Relaxed surfaces of CsBa2SiFO4 (I4/mcm)

Miller indices refer to the conventional cell with roughly a = 7.6 Å, c = 11.1 Å. A slab's termination, or an adsorbate's site, needn't be the most stable one. Unless it was free, the lattice is the bulk crystal's, which may come from another functional.

A (112) slab (12 Ba, 6 Cs, 6 F, 24 O and 6 Si atoms), relaxed in r2SCAN:
54
Lattice="7.6795 0 0 0 10.7255 0 0 0 27.8958" pbc="T T F"
Cs 1.141 0.023 8.183
Ba 6.555 4.624 8.44
O 0.751 2.885 8.745
O 7.084 6.654 9.549
O 6.884 9.233 9.549
F 4.134 5.275 9.654
O 1.742 8.133 9.82
Ba 4.516 8.106 9.774
F 3.602 0.023 9.992
Si 0.122 8.019 10.122
O 6.255 2.831 10.242
Si 0.222 2.695 10.281
Ba 3.43 2.686 10.641
O 0.829 1.35 10.982
O 0.867 3.927 11.171
O 0.077 7.983 11.782
Cs 5.894 0.109 11.86
Ba 2.018 6.084 11.939
Cs 5.826 5.329 12.085
Ba 2.059 9.996 12.066
O 4.233 8.037 12.325
O 3.343 1.412 13.176
O 3.334 3.973 13.176
Ba 0.764 2.67 13.544
O 5.693 2.703 13.779
F 0.19 0 13.948
Si 4.059 2.694 13.924
F 0.19 5.363 13.948
Si 4 8.032 13.972
O 2.366 8.022 14.116
Ba 7.295 8.056 14.352
O 4.724 6.752 14.719
O 4.716 9.314 14.72
O 3.826 2.688 15.571
Ba 6 0.73 15.83
Cs 2.233 5.397 15.811
Ba 6.04 4.641 15.956
Cs 2.165 10.617 16.035
O 0.302 2.743 16.114
O 7.192 6.798 16.725
O 7.23 9.375 16.914
Ba 4.629 8.04 17.255
Si 0.158 8.03 17.615
O 1.804 7.895 17.654
Si 0.257 2.706 17.774
F 4.457 10.702 17.904
Ba 3.542 2.62 18.122
O 6.317 2.592 18.076
F 3.925 5.45 18.242
O 1.175 1.493 18.347
O 0.975 4.072 18.347
O 7.308 7.84 19.15
Ba 1.504 6.101 19.456
Cs 6.918 10.703 19.713

A (112) slab (12 Ba, 6 Cs, 6 F, 24 O and 6 Si atoms), relaxed in r2SCAN with the first 18 atoms held:
54
Lattice="7.6795 0 0 0 10.7255 0 0 0 26.9775" pbc="T T F"
O 3.69 2.681 12.029
Cs 1.967 0 12.302
Ba 5.807 0.742 12.302
Ba 5.807 4.62 12.302
Cs 1.967 5.363 12.302
O 0.245 2.681 12.575
O 7.029 6.761 13.494
O 7.029 9.327 13.494
Ba 4.453 8.044 13.69
O 1.737 8.044 14.031
F 3.935 0 14.221
Si 0.095 2.681 14.221
F 3.935 5.363 14.221
Si 0.095 8.044 14.221
O 6.133 2.681 14.412
Ba 3.416 2.681 14.753
O 0.841 1.399 14.949
O 0.841 3.964 14.949
Cs 5.529 5.477 8.303
Cs 5.529 10.611 8.303
O 0.373 8.044 8.437
O 3.963 8.044 8.644
Ba 1.945 6.238 8.681
Ba 1.945 9.851 8.681
O 3.036 1.374 9.721
O 3.036 3.989 9.721
Ba 0.64 2.681 10.141
O 5.46 2.681 10.068
F 7.64 0.111 10.164
F 7.64 5.252 10.164
Si 4.023 8.044 10.306
Si 3.827 2.681 10.357
O 2.422 8.044 10.683
O 4.809 6.731 10.881
O 4.809 9.357 10.881
Ba 7.262 8.044 11.031
O 7.6 8.044 15.853
Cs 6.022 5.385 16.242
O 4.146 8.044 16.16
Cs 6.022 10.704 16.242
Ba 2.133 6.144 16.325
Ba 2.133 9.944 16.325
O 3.395 1.408 17.27
O 3.395 3.954 17.27
Ba 0.645 2.681 17.68
Si 4.218 2.681 17.725
Si 4.154 8.044 17.868
F 0.507 0.087 18.105
O 5.732 2.681 18.072
F 0.507 5.276 18.105
O 2.519 8.044 18.119
O 5.001 6.769 18.384
O 5.001 9.319 18.384
Ba 7.277 8.044 18.644

A (100) slab (12 Ba, 6 Cs, 6 F, 24 O and 6 Si atoms), relaxed in r2SCAN:
54
Lattice="7.5841 0 0 0 10.9938 0 0 0 26.7061" pbc="T T F"
Ba 0.869 0 8.372
Ba 6.715 5.497 8.372
O 6.605 1.801 8.725
O 0.979 3.696 8.725
O 0.979 7.298 8.725
O 6.605 9.193 8.725
Cs 3.792 2.748 9.364
Cs 3.792 8.245 9.364
F 3.35 0 9.556
Si 0 2.748 9.638
F 4.234 5.497 9.556
Si 0 8.245 9.638
O 0.818 1.625 10.523
O 6.766 3.872 10.523
O 6.766 7.122 10.523
O 0.818 9.369 10.523
Ba 5.99 0 10.9
Ba 1.594 5.497 10.9
Ba 2.338 0 12.004
Ba 5.246 5.497 12.004
O 4.689 1.721 12.424
O 2.895 3.776 12.424
O 2.895 7.218 12.424
O 4.689 9.273 12.424
F 0 0 13.353
Cs 0 2.748 13.353
Si 3.792 2.748 13.353
F 0 5.497 13.353
Cs 0 8.245 13.353
Si 3.792 8.245 13.353
O 2.895 1.721 14.282
O 4.689 3.776 14.282
O 4.689 7.218 14.282
O 2.895 9.273 14.282
Ba 5.246 0 14.702
Ba 2.338 5.497 14.702
Ba 1.594 0 15.806
Ba 5.99 5.497 15.806
O 6.766 1.625 16.183
O 0.818 3.872 16.183
O 0.818 7.122 16.183
O 6.766 9.369 16.183
Si 0 2.748 17.068
Si 0 8.245 17.068
F 4.234 0 17.15
F 3.35 5.497 17.15
Cs 3.792 2.748 17.342
Cs 3.792 8.245 17.342
O 0.979 1.801 17.981
O 6.605 3.696 17.981
O 6.605 7.298 17.981
O 0.979 9.193 17.981
Ba 6.715 0 18.334
Ba 0.869 5.497 18.334

A (101) slab (16 Ba, 8 Cs, 8 F, 32 O and 8 Si atoms), relaxed in r2SCAN:
72
Lattice="7.6795 0 0 -0.1897 13.19 0 0 0 28.8655" pbc="T T F"
F 7.347 0.039 8.299
Cs 1.624 11.529 8.636
O 6.79 7.585 8.828
O 3.178 0.925 9.065
Cs 5.426 5.102 9.33
Ba 0.72 2.051 9.395
Ba 4.557 8.809 9.402
O 1.59 8.644 9.489
O 5.47 2.281 9.765
Si -0.036 8.553 9.815
O 2.949 3.473 9.874
O 6.834 9.99 9.897
Si 3.842 2.08 9.996
Ba 5.548 12.74 10.16
Ba 1.811 6.009 10.301
F 3.69 10.883 10.895
F 7.613 4.387 11.102
O 4.055 7.293 11.336
O -0.013 7.831 11.322
O 0.287 0.794 11.53
O 3.809 1.499 11.55
Ba 1.906 9.308 12.381
Ba 5.904 2.623 12.518
O 4.648 4.99 12.678
Si 3.899 6.449 12.761
Cs 5.69 9.902 12.847
O 0.649 11.593 12.778
Cs 1.898 3.259 12.95
O 2.263 6.336 12.918
Si -0.109 13.052 12.877
O 5.93 12.941 12.978
Ba 7.158 6.246 13.296
Ba 3.168 12.87 13.261
O 4.621 7.185 14.034
O 0.777 0.55 14.206
F 0.038 8.716 14.333
F 3.897 2.132 14.533
O 3.158 10.298 14.659
O 6.993 3.663 14.832
Ba 4.456 4.602 15.569
Ba 0.577 11.168 15.604
O 1.672 4.512 15.947
Cs 2.036 7.589 15.916
O 5.495 11.097 15.887
Cs 5.924 0.946 16.018
Si 3.854 10.986 15.989
Si 0.035 4.399 16.105
O 3.096 12.445 16.087
O 6.966 5.858 16.187
Ba 5.71 8.225 16.348
Ba 2.028 1.54 16.484
O 0.126 9.349 17.315
O 3.648 10.054 17.336
O 3.948 3.017 17.543
O 7.559 3.555 17.53
F 4.001 6.461 17.763
F 0.055 13.155 17.97
Ba 2.123 4.839 18.564
Ba 5.876 11.298 18.706
Si 0.093 8.768 18.87
O 4.781 0.858 18.969
O 0.986 7.375 18.992
Si 3.971 2.295 19.05
O 6.144 8.567 19.101
O 2.345 2.204 19.376
Ba 7.057 2.039 19.463
Cs 6.188 5.746 19.535
Ba 3.214 8.797 19.47
O 0.757 9.923 19.8
O 4.825 3.263 20.038
Cs 2.121 12.509 20.23
F 4.267 10.809 20.566

A (110) slab (8 Ba, 4 Cs, 4 F, 16 O and 4 Si atoms), relaxed in r2SCAN with the first 10 atoms held:
36
Lattice="7.6795 0 0 -0.1897 7.6772 0 0 0 26.3631" pbc="T T F"
O 3.094 0.728 12.154
O 0.651 3.111 12.154
Ba 5.617 5.758 12.81
F 0 0 13.553
Cs 5.712 1.919 13.553
F 3.745 3.839 13.553
Cs 1.778 5.758 13.553
Ba 1.872 1.919 14.295
O 6.839 4.566 14.951
O 4.396 6.95 14.951
Cs 5.712 1.919 8.183
Cs 1.778 5.758 8.183
F 3.979 4.078 8.286
F 7.256 7.438 8.286
Ba 5.617 5.758 9.221
O 3.22 0.604 9.549
O 0.525 3.234 9.549
Ba 0.57 0.585 10.77
Ba 3.175 3.254 10.77
O 5.514 0.164 10.929
O 5.91 3.674 10.929
Si 7.558 3.864 10.907
O 0.028 5.517 10.929
O 3.527 5.999 10.929
Si 3.676 7.652 10.907
Si 3.826 0.013 16.237
O 3.924 1.683 16.24
O 7.501 2.156 16.24
Si -0.081 3.825 16.237
O 1.585 3.964 16.24
O 1.97 7.552 16.24
Ba 4.358 4.467 16.362
Ba 6.877 7.049 16.362
O 6.875 4.531 17.5
O 4.36 6.985 17.5
Ba 1.872 1.919 17.823
